Relaxed structures: P21/c SrBiO3(011) on P63/mmc ScAl3C3(0001)

1 cell of SrBiO3(011) on 6 of ScAl3C3(0001), with [100] along [01-10]; the film is strained by −2.5% and −4.1% in the plane and +3.1% along its normal. The learned potential PET-MAD placed the film on the substrate, for up to three pairs of terminations. DFT then relaxed up to 6 Å on each side of the interface, with the rest of the substrate held and the rest of the film rigid, and the same atoms of each slab alone.

The interface (54 Al, 20 Bi, 54 C, 60 O, 18 Sc and 20 Sr atoms), relaxed in r2SCAN+rVV10:
226
Lattice="-5.0137 -2.8947 0 5.0137 -8.684 0 0 0 64" pbc="T T F"
Sc 0.122 -11.506 6.732
Sc -1.55 -8.611 6.732
Sc -3.221 -5.717 6.732
C 3.436 -7.667 7.777
C 1.765 -4.772 7.777
C 0.093 -1.877 7.777
C 1.58 -10.664 7.982
C -0.091 -7.769 7.982
C -1.762 -4.874 7.982
Al 1.574 -6.812 8.381
Al -0.097 -3.917 8.381
Al -1.768 -1.022 8.381
Al 0.094 -9.594 8.627
Al -1.577 -6.699 8.627
Al -3.249 -3.804 8.627
Al 0.002 -7.719 10.542
Al 3.334 -7.726 10.496
C 1.672 -6.756 10.496
Al -1.669 -4.825 10.542
Al 1.662 -4.832 10.496
C 0 -3.861 10.496
Al -3.341 -1.93 10.542
Al -0.009 -1.937 10.496
C -1.671 -0.967 10.496
C -0.008 -9.655 10.59
C -1.68 -6.76 10.59
C -3.351 -3.866 10.59
Al 0 -9.649 12.559
Al -1.671 -6.754 12.559
Al 1.671 -6.754 12.559
Al -3.343 -3.86 12.559
Al 0 -3.86 12.559
Al -1.671 -0.965 12.559
C 0 -7.719 13.267
C 3.342 -7.719 13.267
C -1.671 -4.824 13.267
C 1.671 -4.824 13.267
C -3.343 -1.93 13.267
C 0 -1.93 13.267
Sc 1.671 -8.684 14.723
Sc 0 -5.789 14.723
Sc 3.342 -5.789 14.723
Sc -1.671 -2.895 14.723
Sc 1.671 -2.895 14.723
Sc 0 0 14.723
C 0 -9.649 16.179
C -1.671 -6.754 16.179
C 1.671 -6.754 16.179
C -3.343 -3.86 16.179
C 0 -3.86 16.179
C -1.671 -0.965 16.179
Al 0 -7.719 16.888
Al 3.342 -7.719 16.888
Al -1.671 -4.824 16.888
Al 1.671 -4.824 16.888
Al -3.343 -1.93 16.888
Al 0 -1.93 16.888
Al 0 -9.649 18.896
C 0 -7.719 18.896
C 3.342 -7.719 18.896
Al -1.671 -6.754 18.896
Al 1.671 -6.754 18.896
C -1.671 -4.824 18.896
C 1.671 -4.824 18.896
Al -3.343 -3.86 18.896
Al 0 -3.86 18.896
C -3.343 -1.93 18.896
C 0 -1.93 18.896
Al -1.671 -0.965 18.896
Al 0 -7.719 20.904
Al 3.342 -7.719 20.904
Al -1.671 -4.824 20.904
Al 1.671 -4.824 20.904
Al -3.343 -1.93 20.904
Al 0 -1.93 20.904
C 0 -9.649 21.613
C -1.671 -6.754 21.613
C 1.671 -6.754 21.613
C -3.343 -3.86 21.613
C 0 -3.86 21.613
C -1.671 -0.965 21.613
Sc 1.671 -8.684 23.069
Sc 0 -5.789 23.069
Sc 3.342 -5.789 23.069
Sc -1.671 -2.895 23.069
Sc 1.671 -2.895 23.069
Sc 0 0 23.069
C 0 -7.719 24.525
C 3.342 -7.719 24.525
C -1.671 -4.824 24.525
C 1.671 -4.824 24.525
C -3.343 -1.93 24.525
C 0 -1.93 24.525
Al 0 -9.649 25.233
Al -1.671 -6.754 25.233
Al 1.671 -6.754 25.233
Al -3.343 -3.86 25.233
Al 0 -3.86 25.233
Al -1.671 -0.965 25.233
C 3.316 -9.661 27.226
C -0.005 -9.629 27.228
Al 3.363 -7.732 27.205
C 1.704 -6.769 27.234
C -1.672 -6.737 27.231
C -3.351 -3.87 27.237
C 0.008 -3.843 27.223
Al -0.012 -1.921 27.252
Al 0.001 -7.683 27.445
Al -1.659 -4.813 27.435
Al -3.375 -1.95 27.396
Al 1.677 -4.829 27.457
Al -0.054 -9.588 29.255
Al 1.785 -6.789 29.279
Al -1.713 -6.727 29.308
Al -3.379 -3.958 29.302
Al 0.048 -3.75 29.272
Al -1.703 -0.983 29.252
C 1.641 -4.855 29.731
C 0.026 -7.667 29.806
C -1.627 -4.778 29.837
C -3.382 -1.953 29.829
C 3.393 -7.78 29.924
C -0.082 -1.907 29.919
Sc 0.175 -5.678 31.197
Bi -0.077 -11.428 31.465
Sc -1.748 -2.98 31.526
Sc 1.592 -8.636 31.62
Sr -1.805 -8.162 32.112
O 1.386 -6.8 32.325
O -1.878 -1.108 32.481
O -0.237 -4.223 32.552
O 0.119 -9.476 32.66
O -2.589 -3.589 33.333
Sr 0.592 -2.141 33.573
O -2.359 -6.527 33.776
Bi -1.254 -4.911 34.422
Bi 3.384 -7.58 34.545
O -0.147 -0.197 35.233
O 0.217 -5.999 35.329
Sr -2.9 -2.12 35.331
O -0.48 -3.198 35.423
O -1.212 -9.065 36.028
O 2.091 -8.476 35.966
O -2.696 -4.824 36.067
Sr 1.967 -4.515 36.144
Bi 0.285 -7.654 36.944
Bi 0.189 -1.824 37.077
O -1.947 -1.765 37.829
Sr 3.575 -7.782 38.043
O 0.621 -3.713 38.165
O -1.544 -6.996 38.351
O 1.611 -6.387 38.423
O 0.461 -9.234 38.598
Sr -1.644 -4.542 38.583
O -4.127 -3.476 38.882
Bi 1.863 -10.437 39.587
Bi 1.862 -4.647 39.588
O 2.84 -8.717 40.294
Sr 0.355 -7.644 40.593
O -1.748 -2.957 40.574
O -2.901 -5.804 40.754
O 0.255 -5.19 40.828
O 3.105 -5.581 41.012
Sr 0.15 -1.511 41.131
O 0.661 -10.425 41.346
Bi 3.511 -7.501 42.146
Bi -1.505 -4.606 42.147
O 1.349 -7.474 42.945
Sr 1.858 -4.807 43.159
O -1.097 -0.738 43.281
O -3.262 -4.021 43.467
O -0.106 -3.412 43.539
Sr 1.652 -10.251 43.699
O -1.257 -6.259 43.714
O -0.831 -9.185 43.998
Bi 0.145 -7.462 44.703
Bi 0.145 -1.673 44.704
O 1.122 -5.742 45.41
O 1.548 -8.666 45.69
Sr -1.362 -4.669 45.709
O -4.619 -2.829 45.869
O -1.462 -2.215 45.944
O 1.388 -2.606 46.128
Sr 3.446 -7.22 46.247
O -1.057 -7.449 46.462
Bi 1.791 -10.315 47.263
Bi 1.794 -4.526 47.262
O -0.369 -4.499 48.061
Sr 0.14 -1.832 48.275
O 2.199 -6.447 48.397
O 0.034 -9.73 48.582
O 3.19 -9.121 48.654
Sr -0.066 -7.276 48.815
O -2.974 -3.284 48.829
O -2.549 -6.21 49.114
Bi 3.441 -7.381 49.82
Bi -1.573 -4.487 49.818
O -0.596 -2.767 50.526
Sr 1.934 -10.378 50.825
O -0.169 -5.691 50.806
O -1.323 -8.538 50.985
O 1.834 -7.924 51.06
O 4.684 -8.315 51.244
Sr 1.728 -4.245 51.362
O -2.774 -4.474 51.578
Bi 0.049 -7.375 52.33
Bi 0.101 -1.552 52.383
O -2.21 -1.4 53.278
Sr 3.335 -7.602 53.396
O 0.524 -3.41 53.474
O -1.656 -6.774 53.6
O 1.419 -6.118 53.727
O 0.141 -9.027 54.094
Sr -1.736 -4.228 54.106
O -4.292 -3.332 54.25
Bi 1.756 -4.416 54.895
Bi 1.55 -10.215 55.002
O 2.133 -8.262 55.816
Sr -0.125 -7 55.767
O -2.603 -5.685 55.913
O 0.078 -4.612 55.995
O -2.023 -2.49 56.004
O 3.047 -5.568 56.34
Sr 0.258 -1.794 56.306
O 0.135 -10.768 56.68
Bi 3.266 -7.354 57.306

The strained slab of P21/c SrBiO3(011) alone (20 Bi, 60 O and 20 Sr atoms), relaxed in r2SCAN+rVV10:
100
Lattice="-5.0137 -2.8947 0 5.0137 -8.684 0 0 0 38.4" pbc="T T F"
Bi -3.014 -1.74 6.664
O -0.295 -4.752 7.26
O 2.377 -6.994 7.395
Sr 0.546 -2.513 7.503
O 0.457 -9.752 7.82
Sr -0.014 -7.298 7.837
O -2.969 -3.445 7.847
O -1.486 -0.974 7.826
O -2.452 -6.389 8.341
Bi 3.59 -7.621 8.842
Bi -1.438 -4.72 8.942
O -0.451 -3.014 9.692
O -1.118 -8.738 9.936
O -0.014 -5.914 9.946
Sr -2.945 -1.919 10.008
O 2.066 -8.154 10.238
O 4.809 -8.558 10.25
Sr 1.909 -4.526 10.478
O -2.658 -4.609 10.665
Bi 0.242 -7.588 11.413
Bi 0.215 -1.794 11.479
O -1.945 -1.761 12.26
Sr 3.577 -7.778 12.474
O 0.623 -3.709 12.596
O -1.542 -6.992 12.782
O 1.613 -6.383 12.854
O 0.463 -9.23 13.029
Sr -1.642 -4.538 13.015
O -4.125 -3.472 13.313
Bi 1.865 -10.432 14.018
Bi 1.864 -4.644 14.02
O 2.841 -8.713 14.726
Sr 0.357 -7.64 15.024
O -1.746 -2.953 15.006
O -2.9 -5.8 15.185
O 0.257 -5.186 15.26
O 3.107 -5.577 15.444
Sr 0.152 -1.507 15.562
O 0.663 -10.421 15.778
Bi 3.513 -7.497 16.578
Bi -1.503 -4.602 16.578
O 1.351 -7.47 17.376
Sr 1.86 -4.803 17.59
O -1.095 -0.734 17.712
O -3.26 -4.017 17.898
O -0.104 -3.408 17.97
Sr 1.654 -10.247 18.131
O -1.255 -6.255 18.145
O -0.829 -9.181 18.429
Bi 0.147 -7.457 19.134
Bi 0.147 -1.668 19.135
O 1.124 -5.738 19.841
O 1.55 -8.662 20.122
Sr -1.36 -4.665 20.14
O -4.617 -2.825 20.301
O -1.46 -2.211 20.375
O 1.39 -2.602 20.559
Sr 3.448 -7.216 20.678
O -1.055 -7.446 20.893
Bi 1.793 -10.311 21.694
Bi 1.796 -4.522 21.694
O -0.367 -4.495 22.492
Sr 0.142 -1.828 22.706
O 2.201 -6.443 22.828
O 0.036 -9.726 23.014
O 3.192 -9.117 23.086
Sr -0.064 -7.272 23.246
O -2.973 -3.28 23.261
O -2.547 -6.206 23.545
Bi -1.571 -4.482 24.25
Bi 3.443 -7.378 24.251
O -0.594 -2.763 24.957
O -0.167 -5.687 25.237
Sr 1.936 -10.374 25.256
O -1.321 -8.534 25.416
O 1.836 -7.92 25.491
O 4.686 -8.311 25.675
Sr 1.73 -4.241 25.794
O -2.772 -4.471 26.009
Bi 0.051 -7.371 26.762
Bi 0.103 -1.548 26.815
O -2.208 -1.396 27.709
Sr 3.337 -7.598 27.827
O 0.526 -3.406 27.905
O -1.654 -6.77 28.031
O 1.421 -6.114 28.159
O 0.143 -9.023 28.525
Sr -1.734 -4.224 28.537
O -4.29 -3.328 28.681
Bi 1.758 -4.412 29.326
Bi 1.552 -10.211 29.433
O 2.135 -8.258 30.247
Sr -0.123 -6.996 30.199
O -2.601 -5.681 30.344
O 0.08 -4.608 30.427
O -2.021 -2.486 30.435
Sr 0.26 -1.79 30.738
O 3.049 -5.564 30.771
O 0.137 -10.764 31.111
Bi 3.268 -7.35 31.737
